Relaxed crystal structures

PdSnSe2 (Pmn21), relaxed in r2SCAN+rVV10:
{"group": "Pmn2_1", "cell": {"a": 3.975, "b": 8.68, "c": 5.034}, "sites": [["Pd", "2a", 0, 0.1774, 0], ["Sn", "2a", 0, 0.7092, 0.1716], ["Se", "2a", 0, 0.398, 0.3153], ["Se", "2a", 0, 0.9324, 0.765]]}

PdSnSe2 (R-3m), relaxed in r2SCAN+rVV10:
{"group": "R-3m", "cell": {"a": 3.945, "c": 18.73}, "sites": [["Pd", "3a", 0, 0, 0], ["Sn", "3b", 0, 0, 0.5], ["Se", "6c", 0, 0, 0.2595]]}

AgSn2Se3 (Immm), relaxed in r2SCAN+rVV10:
{"group": "Immm", "cell": {"a": 4.107, "b": 5.732, "c": 12.24}, "sites": [["Ag", "2a", 0, 0, 0], ["Sn", "4i", 0, 0, 0.3325], ["Se", "2d", 0.5, 0, 0.5], ["Se", "4j", 0.5, 0, 0.164]]}

Sn4SbSe7 (P-3m1), relaxed in r2SCAN+rVV10:
{"group": "P-3m1", "cell": {"a": 4.018, "c": 22.678}, "sites": [["Sb", "1a", 0, 0, 0], ["Se", "2d", "1/3", "2/3", 0.075], ["Sn", "2d", "1/3", "2/3", 0.8313], ["Se", "2c", 0, 0, 0.2337], ["Se", "2d", "1/3", "2/3", 0.3567], ["Sn", "2d", "1/3", "2/3", 0.579], ["Se", "1b", 0, 0, 0.5]]}

TlSn2Se3 (P-3m1), relaxed in r2SCAN+rVV10:
{"group": "P-3m1", "cell": {"a": 4.135, "c": 10.989}, "sites": [["Tl", "1a", 0, 0, 0], ["Se", "2d", "1/3", "2/3", 0.1941], ["Sn", "2d", "1/3", "2/3", 0.6613], ["Se", "1b", 0, 0, 0.5]]}

KSn2Se3 (P-3m1), relaxed in r2SCAN+rVV10:
{"group": "P-3m1", "cell": {"a": 4.181, "c": 11.018}, "sites": [["K", "1a", 0, 0, 0], ["Se", "2d", "1/3", "2/3", 0.2013], ["Sn", "2d", "1/3", "2/3", 0.6575], ["Se", "1b", 0, 0, 0.5]]}

AgSn2Se3 (C2/m), relaxed in r2SCAN+rVV10:
{"group": "C2/m", "cell": {"a": 7.062, "b": 12.321, "c": 7.026, "beta": 109.48}, "sites": [["Sn", "2a", 0, 0, 0], ["Sn", "4g", 0, 0.3338, 0], ["Sn", "2d", 0, 0.5, 0.5], ["Ag", "4h", 0, 0.1677, 0.5], ["Se", "4i", 0.2437, 0, 0.7437], ["Se", "8j", 0.25, 0.1669, 0.26]]}

NaSn3Se4 (Cmmm), relaxed in r2SCAN+rVV10:
{"group": "Cmmm", "cell": {"a": 11.734, "b": 8.435, "c": 4.117}, "sites": [["Na", "2a", 0, 0, 0], ["Sn", "2b", 0.5, 0, 0], ["Sn", "4f", 0.25, 0.25, 0.5], ["Se", "4g", 0.2491, 0, 0], ["Se", "4j", 0, 0.2517, 0.5]]}
